Relaxed structures: LiScTi2O6

One point defect at a time was put into LiScTi2O6: Li vacancy; O vacancy (next to 1 Li and 2 Ti); Ti-on-Sc antisite. The perfect cell has 40 atoms. Its lattice was held, and the atoms relaxed.

LiScTi2O6 (Pmc21), relaxed in HSE06:
{"group": "Pmc2_1", "cell": {"a": 7.437, "b": 5.068, "c": 5.344}, "sites": [["Li", "2a", 0, 0.2091, 0.0049], ["O", "2a", 0, 0.1524, 0.6162], ["O", "2b", 0.5, 0.3779, 0.6755], ["O", "4c", 0.2136, 0.416, 0.9506], ["O", "4c", 0.3251, 0.057, 0.335], ["Sc", "2b", 0.5, 0.2282, 0.0488], ["Ti", "4c", 0.2408, 0.268, 0.6008]]}

LiScTi2O6 (Pmc21), relaxed in r2SCAN+D3(BJ)-ATM:
{"group": "Pmc2_1", "cell": {"a": 7.443, "b": 5.07, "c": 5.341}, "sites": [["Li", "2a", 0, 0.2098, 0.0073], ["O", "2a", 0, 0.1504, 0.616], ["O", "2b", 0.5, 0.3789, 0.6752], ["O", "4c", 0.2132, 0.4138, 0.9518], ["O", "4c", 0.3254, 0.0577, 0.3331], ["Sc", "2b", 0.5, 0.2283, 0.0481], ["Ti", "4c", 0.2408, 0.2676, 0.6009]]}

A neutral Li vacancy in LiScTi2O6 (Pmc21), 40-atom cell, spin-polarized, relaxed in HSE06:
39
Lattice="0 5.0682 5.3439 0 -5.0682 5.3439 7.4374 0 0" pbc="T T T"
O 2.406 0.282 1.782
O 5.031 0.282 1.782
O 1.615 -2.114 2.434
O 5.822 -2.114 2.434
Li 0 -1.067 2.683
Sc 3.719 -1.186 2.933
Ti 1.775 1.351 3.188
Ti 5.662 1.351 3.188
O 0 0.77 3.305
O 3.719 1.883 3.556
O 3.719 -3.143 3.657
O 2.409 -0.293 4.46
O 5.029 -0.293 4.46
O 1.577 -2.946 5.065
O 5.86 -2.946 5.065
O 1.631 2.099 5.07
O 5.806 2.099 5.07
Li 0 1.095 5.389
Sc 3.719 1.227 5.525
Sc 3.719 -3.938 5.616
Ti 1.796 -1.377 5.868
Ti 5.642 -1.377 5.868
Ti 1.775 3.73 5.888
Ti 5.663 3.73 5.888
O 0 -0.751 5.983
O 0 4.177 5.989
O 3.719 -1.946 6.276
O 3.719 3.178 6.272
O 2.606 0.316 7.152
O 4.831 0.316 7.152
O 1.609 -2.08 7.758
O 5.828 -2.08 7.758
Li 0 -1.091 8.041
Sc 3.719 -1.206 8.312
O 0 0.769 8.422
Ti 1.743 1.399 8.674
Ti 5.694 1.399 8.674
O 2.407 -0.282 9.799
O 5.03 -0.282 9.799

A neutral Li vacancy in LiScTi2O6 (Pmc21), 40-atom cell, spin-polarized, relaxed in PBEsol:
39
Lattice="0 5.0657 5.3362 0 -5.0657 5.3362 7.4347 0 0" pbc="T T T"
O 2.418 0.287 1.771
O 5.017 0.287 1.771
O 1.617 -2.095 2.434
O 5.818 -2.095 2.434
Li 0 -1.062 2.701
Sc 3.717 -1.177 2.92
Ti 1.786 1.347 3.195
Ti 5.649 1.347 3.195
O 0 0.773 3.31
O 3.717 -3.147 3.618
O 3.717 1.896 3.564
O 2.417 -0.294 4.442
O 5.018 -0.294 4.442
O 1.612 -2.961 5.062
O 5.823 -2.961 5.062
O 1.631 2.09 5.077
O 5.803 2.09 5.077
Li 0 1.098 5.413
Sc 3.717 1.211 5.54
Sc 3.717 -3.919 5.591
Ti 1.799 -1.367 5.869
Ti 5.635 -1.367 5.869
Ti 1.783 3.735 5.883
Ti 5.652 3.735 5.883
O 0 -0.762 5.964
O 0 4.19 5.978
O 3.717 -1.933 6.269
O 3.717 3.161 6.271
O 2.537 0.309 7.129
O 4.898 0.309 7.129
O 1.612 -2.077 7.753
O 5.823 -2.077 7.753
Li 0 -1.102 8.055
Sc 3.717 -1.19 8.28
O 0 0.763 8.408
Ti 1.754 1.382 8.631
Ti 5.681 1.382 8.631
O 2.417 -0.286 9.774
O 5.018 -0.286 9.774

A neutral Li vacancy in LiScTi2O6 (Pmc21), 40-atom cell, spin-polarized, relaxed in r2SCAN:
39
Lattice="0 5.0814 5.3566 0 -5.0814 5.3566 7.4578 0 0" pbc="T T T"
O 2.419 0.288 1.783
O 5.038 0.288 1.783
O 1.617 -2.108 2.444
O 5.841 -2.108 2.444
Li 0 -1.068 2.696
Sc 3.729 -1.187 2.935
Ti 1.782 1.353 3.198
Ti 5.676 1.353 3.198
O 0 0.765 3.317
O 3.729 1.896 3.572
O 3.729 -3.153 3.654
O 2.42 -0.297 4.466
O 5.038 -0.297 4.466
O 1.587 -2.964 5.082
O 5.871 -2.964 5.082
O 1.63 2.099 5.091
O 5.827 2.099 5.091
Li 0 1.1 5.416
Sc 3.729 1.225 5.545
Sc 3.729 -3.944 5.623
Ti 1.801 -1.377 5.884
Ti 5.657 -1.377 5.884
Ti 1.781 3.742 5.9
Ti 5.677 3.742 5.9
O 0 -0.751 5.995
O 0 4.207 6.002
O 3.729 -1.95 6.293
O 3.729 3.177 6.291
O 2.584 0.316 7.163
O 4.874 0.316 7.163
O 1.611 -2.082 7.781
O 5.847 -2.082 7.781
Li 0 -1.1 8.071
Sc 3.729 -1.205 8.324
O 0 0.763 8.434
Ti 1.75 1.399 8.684
Ti 5.708 1.399 8.684
O 2.419 -0.288 9.817
O 5.039 -0.288 9.817

A neutral Li vacancy in LiScTi2O6 (Pmc21), 40-atom cell, spin-polarized, relaxed in r2SCAN+D3(BJ)-ATM:
39
Lattice="0 5.0699 5.3406 0 -5.0699 5.3406 7.4426 0 0" pbc="T T T"
O 2.414 0.287 1.774
O 5.028 0.287 1.774
O 1.61 -2.101 2.436
O 5.833 -2.101 2.436
Li 0 -1.068 2.691
Sc 3.721 -1.183 2.926
Ti 1.777 1.348 3.191
Ti 5.666 1.348 3.191
O 0 0.756 3.305
O 3.721 -3.145 3.641
O 3.721 1.891 3.558
O 2.414 -0.296 4.449
O 5.028 -0.296 4.449
O 1.578 -2.962 5.07
O 5.865 -2.962 5.07
O 1.622 2.092 5.077
O 5.82 2.092 5.077
Li 0 1.1 5.41
Sc 3.721 1.221 5.529
Sc 3.721 -3.936 5.607
Ti 1.795 -1.374 5.868
Ti 5.648 -1.374 5.868
Ti 1.775 3.736 5.885
Ti 5.667 3.736 5.885
O 0 -0.744 5.976
O 0 4.211 5.983
O 3.721 -1.946 6.272
O 3.721 3.17 6.269
O 2.577 0.316 7.138
O 4.865 0.316 7.138
O 1.605 -2.075 7.76
O 5.838 -2.075 7.76
Li 0 -1.099 8.055
Sc 3.721 -1.202 8.299
O 0 0.757 8.403
Ti 1.745 1.394 8.659
Ti 5.698 1.394 8.659
O 2.413 -0.287 9.783
O 5.029 -0.287 9.783

A neutral O vacancy (next to 1 Li and 2 Ti) in LiScTi2O6 (Pmc21), 40-atom cell, relaxed in HSE06:
39
Lattice="0 5.0682 5.3439 0 -5.0682 5.3439 7.4374 0 0" pbc="T T T"
O 2.476 0.256 1.793
O 5.055 0.282 1.789
O 1.555 -2.111 2.382
O 5.847 -2.11 2.402
Li 7.426 -1.047 2.72
Sc 3.729 -1.149 2.924
Ti 1.824 1.377 3.209
Ti 5.658 1.357 3.217
O 0.023 0.811 3.364
O 3.711 -3.144 3.601
O 3.716 1.924 3.619
O 5.017 -0.31 4.453
O 2.396 -0.25 4.485
O 1.583 -2.953 5.08
O 5.834 -2.969 5.081
O 5.834 2.07 5.093
Li 7.428 -4.022 5.337
Li 7.424 1.037 5.372
Sc 3.739 -3.901 5.598
Sc 3.733 1.159 5.604
Ti 1.791 -1.351 5.89
Ti 5.642 -1.362 5.886
Ti 5.628 3.682 5.873
Ti 1.802 3.783 5.882
O 0.003 4.243 5.9
O 7.428 -0.778 5.968
O 3.713 -1.916 6.286
O 3.714 3.132 6.264
O 2.406 0.3 7.125
O 5.02 0.273 7.145
O 1.589 -2.081 7.779
O 5.851 -2.117 7.753
Li 7.431 -1.061 8.059
Sc 3.706 -1.153 8.283
Ti 1.787 1.376 8.538
Ti 5.644 1.354 8.549
O 7.43 0.777 8.635
O 2.417 -0.274 9.791
O 5.014 -0.296 9.806

A neutral O vacancy (next to 1 Li and 2 Ti) in LiScTi2O6 (Pmc21), 40-atom cell, relaxed in PBEsol:
39
Lattice="0 5.0657 5.3362 0 -5.0657 5.3362 7.4347 0 0" pbc="T T T"
O 2.457 0.252 1.762
O 5.026 0.282 1.775
O 1.558 -2.091 2.393
O 5.831 -2.095 2.406
Li 7.411 -1.05 2.755
Sc 3.73 -1.16 2.91
Ti 5.661 1.345 3.22
Ti 1.846 1.372 3.183
O 0.03 0.82 3.366
O 3.713 -3.141 3.588
O 3.698 1.933 3.623
O 5.012 -0.319 4.432
O 2.399 -0.247 4.467
O 1.599 -2.974 5.077
O 5.822 -2.986 5.08
O 5.823 2.044 5.09
Li 7.422 -4.019 5.34
Li 7.431 1.042 5.378
Sc 3.748 -3.888 5.569
Sc 3.752 1.147 5.589
Ti 5.642 -1.362 5.884
Ti 1.806 -1.347 5.882
Ti 5.604 3.677 5.869
Ti 1.81 3.839 5.909
O 0.002 4.24 5.892
O 7.428 -0.784 5.955
O 3.712 -1.918 6.274
O 3.7 3.118 6.25
O 2.412 0.308 7.097
O 5.016 0.27 7.12
O 1.599 -2.059 7.78
O 5.835 -2.105 7.75
Li 7.426 -1.067 8.073
Sc 3.708 -1.156 8.261
Ti 5.638 1.346 8.537
Ti 1.794 1.376 8.528
O 7.431 0.777 8.619
O 2.425 -0.28 9.766
O 5.008 -0.297 9.776

A neutral O vacancy (next to 1 Li and 2 Ti) in LiScTi2O6 (Pmc21), 40-atom cell, relaxed in r2SCAN:
39
Lattice="0 5.0814 5.3566 0 -5.0814 5.3566 7.4578 0 0" pbc="T T T"
O 2.475 0.252 1.781
O 5.055 0.286 1.787
O 1.555 -2.106 2.4
O 5.862 -2.108 2.414
Li 7.439 -1.051 2.745
Sc 3.741 -1.159 2.928
Ti 1.837 1.378 3.204
Ti 5.678 1.357 3.225
O 0.025 0.81 3.375
O 3.722 -3.149 3.609
O 3.717 1.936 3.633
O 2.405 -0.254 4.49
O 5.03 -0.318 4.456
O 1.59 -2.976 5.098
O 5.85 -2.988 5.099
O 5.851 2.063 5.108
Li 7.445 -4.031 5.355
Li 7.445 1.038 5.385
Sc 3.755 -3.907 5.601
Sc 3.754 1.157 5.613
Ti 1.801 -1.356 5.903
Ti 5.661 -1.367 5.9
Ti 5.637 3.691 5.888
Ti 1.811 3.826 5.916
O 0.001 4.265 5.919
O 7.45 -0.777 5.98
O 3.723 -1.926 6.301
O 3.719 3.131 6.279
O 2.416 0.309 7.133
O 5.032 0.275 7.155
O 1.594 -2.072 7.805
O 5.865 -2.114 7.777
Li 7.45 -1.065 8.082
Sc 3.718 -1.157 8.297
Ti 1.793 1.379 8.558
Ti 5.661 1.353 8.567
O 7.452 0.772 8.655
O 2.429 -0.28 9.808
O 5.025 -0.3 9.821

A neutral O vacancy (next to 1 Li and 2 Ti) in LiScTi2O6 (Pmc21), 40-atom cell, relaxed in r2SCAN+D3(BJ)-ATM:
39
Lattice="0 5.0699 5.3406 0 -5.0699 5.3406 7.4426 0 0" pbc="T T T"
O 2.468 0.253 1.774
O 5.046 0.284 1.778
O 1.548 -2.1 2.391
O 5.853 -2.1 2.408
Li 7.425 -1.049 2.742
Sc 3.731 -1.155 2.919
Ti 1.832 1.375 3.197
Ti 5.668 1.351 3.218
O 0.025 0.804 3.366
O 3.714 -3.142 3.596
O 3.711 1.932 3.62
O 5.019 -0.317 4.439
O 2.399 -0.253 4.472
O 1.584 -2.971 5.084
O 5.842 -2.983 5.085
O 5.843 2.055 5.096
Li 7.431 -4.022 5.345
Li 7.439 1.045 5.377
Sc 3.745 -3.9 5.585
Sc 3.746 1.152 5.596
Ti 1.795 -1.351 5.887
Ti 5.651 -1.362 5.884
Ti 5.627 3.683 5.872
Ti 1.806 3.809 5.894
O 0 4.258 5.897
O 7.434 -0.768 5.962
O 3.715 -1.921 6.28
O 3.71 3.123 6.258
O 2.41 0.308 7.107
O 5.022 0.274 7.13
O 1.587 -2.065 7.784
O 5.856 -2.107 7.755
Li 7.433 -1.065 8.066
Sc 3.712 -1.154 8.272
Ti 5.65 1.35 8.544
Ti 1.788 1.375 8.534
O 7.437 0.765 8.628
O 2.423 -0.279 9.775
O 5.015 -0.298 9.788

A neutral Ti-on-Sc antisite in LiScTi2O6 (Pmc21), 40-atom cell, spin-polarized, relaxed in HSE06:
40
Lattice="0 5.0682 5.3439 0 -5.0682 5.3439 7.4374 0 0" pbc="T T T"
O 2.43 0.305 1.772
O 5.007 0.305 1.772
O 1.594 -2.101 2.421
O 5.844 -2.101 2.421
Li 0 -1.055 2.697
Sc 3.719 -1.149 2.932
Ti 1.795 1.366 3.202
Ti 5.642 1.366 3.202
O 0 0.781 3.284
O 3.719 -3.159 3.619
O 3.719 1.914 3.612
O 2.417 -0.293 4.461
O 5.021 -0.293 4.461
O 1.63 -2.992 5.098
O 5.807 -2.992 5.098
O 1.594 2.118 5.081
O 5.844 2.118 5.081
Li 0 -4.01 5.374
Li 0 1.053 5.358
Ti 3.719 -3.928 5.561
Sc 3.719 1.161 5.603
Ti 1.806 -1.368 5.882
Ti 5.631 -1.368 5.882
O 0 -0.805 5.945
Ti 1.802 3.722 5.888
Ti 5.636 3.722 5.888
O 0 4.294 5.969
O 3.719 -1.935 6.293
O 3.719 3.139 6.297
O 2.417 0.286 7.132
O 5.021 0.286 7.132
O 1.59 -2.096 7.761
O 5.848 -2.096 7.761
Li 0 -1.049 8.026
Sc 3.719 -1.161 8.276
O 0 0.78 8.645
Ti 1.797 1.359 8.554
Ti 5.64 1.359 8.554
O 2.438 -0.275 9.815
O 4.999 -0.275 9.815

A neutral Ti-on-Sc antisite in LiScTi2O6 (Pmc21), 40-atom cell, spin-polarized, relaxed in PBEsol:
40
Lattice="0 5.0657 5.3362 0 -5.0657 5.3362 7.4347 0 0" pbc="T T T"
O 2.46 0.318 1.733
O 4.975 0.318 1.733
O 1.615 -2.084 2.431
O 5.82 -2.084 2.431
Li 0 -1.068 2.723
Sc 3.717 -1.149 2.925
Ti 1.801 1.374 3.209
Ti 5.634 1.374 3.209
O 0 0.786 3.265
O 3.717 1.92 3.598
O 3.717 -3.155 3.656
O 2.422 -0.292 4.436
O 5.013 -0.292 4.436
O 1.634 -3.014 5.103
O 5.801 -3.014 5.103
O 1.607 2.108 5.071
O 5.827 2.108 5.071
Li 0 -4.009 5.393
Li 0 1.062 5.369
Ti 3.717 -3.936 5.556
Sc 3.717 1.164 5.581
Ti 1.81 -1.365 5.874
Ti 5.624 -1.365 5.874
O 0 -0.811 5.925
Ti 1.816 3.735 5.893
Ti 5.619 3.735 5.893
O 0 4.286 5.968
O 3.717 -2.005 6.258
O 3.717 3.128 6.291
O 2.429 0.276 7.1
O 5.006 0.276 7.1
O 1.604 -2.069 7.759
O 5.831 -2.069 7.759
Li 0 -1.051 8.029
Sc 3.717 -1.164 8.247
Ti 1.806 1.349 8.549
Ti 5.629 1.349 8.549
O 0 0.781 8.629
O 2.464 -0.258 9.789
O 4.971 -0.258 9.789

A neutral Ti-on-Sc antisite in LiScTi2O6 (Pmc21), 40-atom cell, spin-polarized, relaxed in r2SCAN:
40
Lattice="0 5.0814 5.3566 0 -5.0814 5.3566 7.4578 0 0" pbc="T T T"
O 2.449 0.312 1.763
O 5.009 0.312 1.763
O 1.601 -2.099 2.435
O 5.857 -2.099 2.435
Li 0 -1.063 2.715
Sc 3.729 -1.153 2.938
Ti 1.8 1.375 3.213
Ti 5.658 1.375 3.213
O 0 0.779 3.287
O 3.729 -3.165 3.645
O 3.729 1.925 3.618
O 2.426 -0.297 4.463
O 5.032 -0.297 4.463
O 1.633 -3.012 5.119
O 5.825 -3.012 5.119
O 1.601 2.117 5.095
O 5.857 2.117 5.095
Li 0 -4.02 5.395
Li 0 1.062 5.382
Ti 3.729 -3.946 5.578
Sc 3.729 1.167 5.61
Ti 1.812 -1.372 5.893
Ti 5.646 -1.372 5.893
Ti 1.812 3.74 5.905
Ti 5.646 3.74 5.905
O 0 -0.803 5.954
O 0 4.311 5.985
O 3.729 -1.967 6.298
O 3.729 3.141 6.316
O 2.429 0.286 7.138
O 5.029 0.286 7.138
O 1.595 -2.088 7.785
O 5.863 -2.088 7.785
Li 0 -1.052 8.051
Sc 3.729 -1.165 8.286
Ti 1.804 1.359 8.575
Ti 5.654 1.359 8.575
O 0 0.775 8.665
O 2.455 -0.273 9.83
O 5.003 -0.273 9.83

A neutral Ti-on-Sc antisite in LiScTi2O6 (Pmc21), 40-atom cell, spin-polarized, relaxed in r2SCAN+D3(BJ)-ATM:
40
Lattice="0 5.0699 5.3406 0 -5.0699 5.3406 7.4426 0 0" pbc="T T T"
O 2.444 0.311 1.753
O 4.998 0.311 1.753
O 1.595 -2.092 2.429
O 5.848 -2.092 2.429
Li 0 -1.063 2.712
Sc 3.721 -1.15 2.929
Ti 1.795 1.37 3.205
Ti 5.647 1.37 3.205
O 0 0.771 3.275
O 3.721 -3.157 3.633
O 3.721 1.92 3.605
O 2.421 -0.295 4.446
O 5.022 -0.295 4.446
O 1.626 -3.008 5.104
O 5.817 -3.008 5.104
O 1.594 2.11 5.08
O 5.848 2.11 5.08
Li 0 -4.008 5.384
Li 0 1.062 5.371
Ti 3.721 -3.938 5.562
Sc 3.721 1.163 5.593
Ti 1.806 -1.367 5.878
Ti 5.636 -1.367 5.878
O 0 -0.795 5.935
Ti 1.807 3.734 5.889
Ti 5.635 3.734 5.889
O 0 4.306 5.966
O 3.721 -1.965 6.276
O 3.721 3.133 6.294
O 2.424 0.285 7.113
O 5.019 0.285 7.113
O 1.589 -2.081 7.763
O 5.854 -2.081 7.763
Li 0 -1.053 8.037
Sc 3.721 -1.162 8.261
O 0 0.768 8.638
Ti 1.799 1.355 8.551
Ti 5.643 1.355 8.551
O 2.45 -0.272 9.796
O 4.993 -0.272 9.796
